Relaxed structures: F-43m BeS(110) on P63mc GaN(10-10)

5 cells of BeS(110) on 5 of GaN(10-10), with [1-1-2] along [1-21-3]; the film is strained by +2.2% and −3.5% in the plane and +0.2% along its normal. The learned potential PET-MAD placed the film on the substrate, for up to three pairs of terminations. DFT then relaxed up to 6 Å on each side of the interface, with the rest of the substrate held and the rest of the film rigid, and the same atoms of each slab alone.

The interface (55 Be, 70 Ga, 70 N and 55 S atoms), relaxed in r2SCAN+rVV10:
250
Lattice="3.1824 5.1828 0 -12.7295 5.1828 0 0 0 50.4" pbc="T T F"
N -6.364 3.224 6.797
N -3.182 3.224 6.797
N 0 3.224 6.797
N -9.547 8.407 6.797
N -6.364 8.407 6.797
Ga -9.548 5.015 7.061
Ga -6.366 5.015 7.061
Ga -3.184 5.015 7.061
Ga -0.001 5.015 7.061
Ga -9.548 10.198 7.061
Ga -4.772 2.605 7.601
Ga -1.59 2.605 7.601
Ga 1.593 2.605 7.601
Ga -7.954 7.788 7.601
Ga -4.772 7.788 7.601
N -1.592 0.658 7.675
N -11.139 5.841 7.675
N -7.957 5.841 7.675
N -4.774 5.841 7.675
N -1.592 5.841 7.675
N -4.773 3.223 9.521
N -1.59 3.223 9.521
N 1.592 3.223 9.521
N -7.955 8.406 9.521
N -4.773 8.406 9.521
Ga -11.139 5.163 9.575
Ga -7.957 5.163 9.575
Ga -4.775 5.163 9.575
Ga -1.592 5.163 9.575
Ga 1.59 5.163 9.575
N -0.002 0.646 10.439
Ga -6.364 2.606 10.429
Ga -3.181 2.606 10.429
Ga 0.001 2.605 10.429
N -9.549 5.829 10.439
N -6.367 5.829 10.439
N -3.184 5.829 10.439
N -0.002 5.829 10.439
Ga -9.546 7.788 10.429
Ga -6.364 7.788 10.429
Ga 0 0 12.278
N -6.365 3.23 12.278
N -3.182 3.23 12.278
N 0 3.23 12.278
Ga -9.547 5.183 12.278
Ga -6.365 5.183 12.278
Ga -3.182 5.182 12.278
Ga 0 5.183 12.278
N -9.547 8.413 12.278
N -6.365 8.413 12.278
Ga -4.774 2.591 13.197
Ga -1.591 2.591 13.197
Ga 1.591 2.591 13.197
N -11.138 5.822 13.197
N -7.956 5.822 13.197
N -4.774 5.822 13.197
N -1.591 5.822 13.197
N 1.591 5.822 13.197
Ga -7.956 7.774 13.197
Ga -4.774 7.774 13.197
N -4.774 3.23 15.034
N -1.591 3.23 15.034
N 1.591 3.23 15.034
Ga -11.138 5.183 15.034
Ga -7.956 5.183 15.034
Ga -4.774 5.183 15.034
Ga -1.591 5.183 15.034
Ga 1.591 5.183 15.034
N -7.956 8.413 15.034
N -4.774 8.413 15.034
N 0 0.639 15.952
Ga -6.365 2.591 15.952
Ga -3.182 2.591 15.952
Ga 0 2.591 15.952
N -9.547 5.822 15.952
N -6.365 5.822 15.952
N -3.182 5.821 15.952
N 0 5.821 15.952
Ga -9.547 7.774 15.952
Ga -6.365 7.774 15.952
Ga 0 0 17.79
N -6.365 3.23 17.79
N -3.182 3.23 17.79
N 0 3.23 17.79
Ga -9.547 5.183 17.79
Ga -6.365 5.183 17.79
Ga -3.182 5.182 17.79
Ga 0 5.183 17.79
N -9.547 8.413 17.79
N -6.365 8.413 17.79
Ga -4.774 2.591 18.708
Ga -1.591 2.591 18.708
Ga 1.591 2.591 18.708
N -11.138 5.822 18.708
N -7.956 5.822 18.708
N -4.774 5.822 18.708
N -1.591 5.822 18.708
N 1.591 5.822 18.708
Ga -7.956 7.774 18.708
Ga -4.774 7.774 18.708
N -1.578 3.225 20.546
N 1.587 3.244 20.545
N -4.796 3.251 20.533
Ga -7.973 5.177 20.54
Ga -1.59 5.177 20.53
Ga 1.582 5.197 20.546
N -7.963 8.418 20.548
Ga -11.132 5.189 20.555
Ga -4.778 5.207 20.562
N -4.762 8.402 20.566
N -0.01 0.642 21.424
Ga -3.206 2.593 21.383
N -6.405 5.804 21.436
N -3.143 5.827 21.44
Ga -9.566 7.769 21.443
Ga -6.361 7.751 21.43
Ga 0.022 2.579 21.453
N -9.538 5.83 21.474
N -0.024 5.828 21.465
Ga -3.167 7.764 21.493
N -3.233 3.268 23.197
N 0.049 3.29 23.324
Ga -12.709 5.209 23.293
Ga -6.346 5.157 23.319
Ga -3.222 5.223 23.308
Ga -0.009 5.212 23.319
N -9.575 8.433 23.322
N -6.378 8.472 23.269
N -6.302 3.204 23.416
Ga -9.595 5.233 23.372
Ga -1.612 2.657 23.933
N -4.803 5.913 23.925
Ga -7.955 7.69 23.933
N -1.578 0.785 24.041
N -11.19 5.843 24.142
Ga -4.814 7.716 24.136
Ga -4.666 2.475 24.208
N -7.904 5.838 24.272
Ga -11.123 7.699 24.284
N -1.601 5.71 24.396
Be -1.787 0.835 25.62
Be -8.015 5.582 25.933
Be -1.958 5.25 26.006
S -2.814 2.567 26.169
S -8.31 3.532 26.291
S 1.637 4.164 26.287
S -9.581 6.737 26.507
S -3.827 5.703 26.564
Be -9.337 8.635 26.914
Be -3.626 7.596 26.994
S 0.144 1.911 28.042
S -0.971 5.148 27.963
S -6.738 6.126 27.965
Be -3.622 1.985 28.106
Be 0.655 3.888 28.129
Be -6.268 8.131 28.078
S -7.954 9.321 28.144
S -5.373 3.098 28.183
Be -4.932 5.159 28.179
Be -10.76 6.217 28.15
Be -7.802 5.632 29.74
Be -0.81 1.442 29.786
S -2.568 2.54 29.804
S -8.32 3.558 29.774
Be -2.074 4.601 29.755
S 1.833 4.564 29.789
S -9.584 6.675 29.838
S -3.841 5.654 29.876
Be -3.362 7.695 29.865
Be -9.112 8.72 29.858
Be -3.676 1.986 31.528
S 0.277 2.004 31.528
S -5.451 3.041 31.528
Be 0.78 4.059 31.528
Be -4.949 5.096 31.528
S -0.996 5.114 31.528
Be -10.677 6.132 31.528
S -6.724 6.151 31.528
Be -6.222 8.205 31.528
S -7.997 9.26 31.528
Be -0.812 1.468 33.251
S -2.587 2.523 33.252
S -8.315 3.559 33.252
Be -2.085 4.577 33.251
S 1.868 4.596 33.252
Be -7.813 5.614 33.251
S -3.86 5.632 33.252
S -9.588 6.669 33.252
Be -3.358 7.687 33.251
Be -9.086 8.723 33.251
Be -3.676 1.986 34.974
S 0.277 2.004 34.975
S -5.451 3.041 34.975
Be 0.78 4.059 34.974
Be -4.949 5.096 34.974
S -0.996 5.114 34.975
Be -10.677 6.132 34.974
S -6.724 6.151 34.975
Be -6.222 8.205 34.974
S -7.997 9.26 34.975
Be -0.812 1.468 36.698
S -2.587 2.523 36.698
S -8.315 3.559 36.698
Be -2.085 4.577 36.698
S 1.868 4.596 36.698
Be -7.813 5.614 36.698
S -3.86 5.632 36.698
S -9.588 6.669 36.698
Be -3.358 7.687 36.698
Be -9.086 8.723 36.698
Be -3.676 1.986 38.421
S 0.277 2.004 38.421
S -5.451 3.041 38.421
Be 0.78 4.059 38.421
Be -4.949 5.096 38.421
S -0.996 5.114 38.421
Be -10.677 6.132 38.421
S -6.724 6.151 38.421
Be -6.222 8.205 38.421
S -7.997 9.26 38.421
Be -0.817 1.464 40.114
S -2.593 2.518 40.145
S -8.322 3.555 40.145
Be -2.089 4.574 40.114
S 1.862 4.591 40.145
Be -7.818 5.61 40.114
S -3.866 5.628 40.145
S -9.595 6.665 40.145
Be -3.362 7.683 40.114
Be -9.091 8.72 40.114
S 0.28 2.002 41.843
S -5.449 3.039 41.843
S -0.993 5.112 41.843
S -6.721 6.148 41.843
S -7.994 9.258 41.843
Be -3.676 1.986 41.901
Be 0.779 4.059 41.901
Be -4.949 5.096 41.901
Be -10.677 6.132 41.901
Be -6.222 8.205 41.901
Be -1.125 1.319 43.155
Be -2.398 4.429 43.155
Be -8.127 5.465 43.155
Be -3.671 7.538 43.155
Be -9.399 8.575 43.155
S -2.647 2.5 43.657
S -8.376 3.537 43.657
S 1.808 4.573 43.657
S -3.92 5.61 43.657
S -9.649 6.646 43.657

The strained slab of F-43m BeS(110) alone (55 Be and 55 S atoms), relaxed in r2SCAN+rVV10:
110
Lattice="3.1824 5.1828 0 -12.7295 5.1828 0 0 0 30.72" pbc="T T F"
S -2.663 2.513 6.668
S -8.392 3.55 6.668
S 1.793 4.586 6.667
S -3.936 5.623 6.668
S -9.664 6.659 6.667
Be -1.129 1.337 7.148
Be -2.402 4.447 7.148
Be -8.13 5.483 7.148
Be -3.675 7.557 7.148
Be -9.403 8.593 7.148
Be -3.698 1.996 8.416
Be 0.758 4.069 8.416
Be -4.971 5.105 8.416
Be -10.699 6.142 8.416
Be -6.244 8.215 8.416
S 0.256 2.012 8.483
S -5.472 3.048 8.483
S -1.016 5.121 8.483
S -6.744 6.158 8.483
S -8.018 9.268 8.482
Be -0.839 1.47 10.213
S -2.618 2.523 10.189
S -8.347 3.56 10.188
Be -2.112 4.58 10.214
S 1.838 4.595 10.188
Be -7.84 5.617 10.213
S -3.891 5.633 10.189
S -9.619 6.669 10.188
Be -3.386 7.69 10.214
Be -9.113 8.726 10.213
Be -3.698 1.992 11.914
S 0.254 2.01 11.914
S -5.474 3.047 11.914
Be 0.757 4.065 11.914
Be -4.971 5.102 11.914
S -1.019 5.12 11.914
Be -10.7 6.138 11.914
S -6.747 6.157 11.914
Be -6.244 8.211 11.914
S -8.02 9.266 11.914
Be -0.834 1.474 13.637
S -2.61 2.529 13.637
S -8.338 3.565 13.637
Be -2.107 4.583 13.637
S 1.845 4.602 13.637
Be -7.836 5.62 13.637
S -3.883 5.638 13.637
S -9.611 6.675 13.637
Be -3.38 7.693 13.637
Be -9.108 8.73 13.637
Be -3.698 1.992 15.36
S 0.254 2.01 15.36
S -5.474 3.047 15.36
Be 0.757 4.065 15.36
Be -4.971 5.102 15.36
S -1.019 5.12 15.36
Be -10.7 6.138 15.36
S -6.747 6.157 15.36
Be -6.244 8.211 15.36
S -8.02 9.266 15.36
Be -0.834 1.474 17.083
S -2.61 2.529 17.084
S -8.338 3.565 17.084
Be -2.107 4.583 17.083
S 1.845 4.602 17.084
Be -7.836 5.62 17.083
S -3.883 5.638 17.084
S -9.611 6.675 17.084
Be -3.38 7.693 17.083
Be -9.108 8.73 17.083
Be -3.698 1.992 18.806
S 0.254 2.01 18.807
S -5.474 3.047 18.807
Be 0.757 4.065 18.806
Be -4.971 5.102 18.806
S -1.019 5.12 18.807
Be -10.7 6.138 18.806
S -6.747 6.157 18.807
Be -6.244 8.211 18.806
S -8.02 9.266 18.807
Be -0.839 1.47 20.5
S -2.616 2.524 20.531
S -8.344 3.561 20.531
Be -2.112 4.58 20.5
S 1.839 4.598 20.531
Be -7.84 5.616 20.5
S -3.889 5.634 20.531
S -9.617 6.671 20.531
Be -3.385 7.689 20.5
Be -9.113 8.726 20.5
S 0.257 2.008 22.228
S -5.471 3.045 22.228
S -1.016 5.118 22.228
S -6.744 6.154 22.228
S -8.017 9.264 22.228
Be -3.699 1.992 22.287
Be 0.757 4.065 22.287
Be -4.972 5.102 22.287
Be -10.7 6.138 22.287
Be -6.245 8.211 22.287
Be -1.148 1.325 23.54
Be -2.421 4.435 23.54
Be -8.149 5.471 23.54
Be -3.694 7.544 23.54
Be -9.422 8.581 23.54
S -2.67 2.506 24.043
S -8.398 3.543 24.043
S 1.785 4.579 24.043
S -3.943 5.616 24.043
S -9.671 6.652 24.043
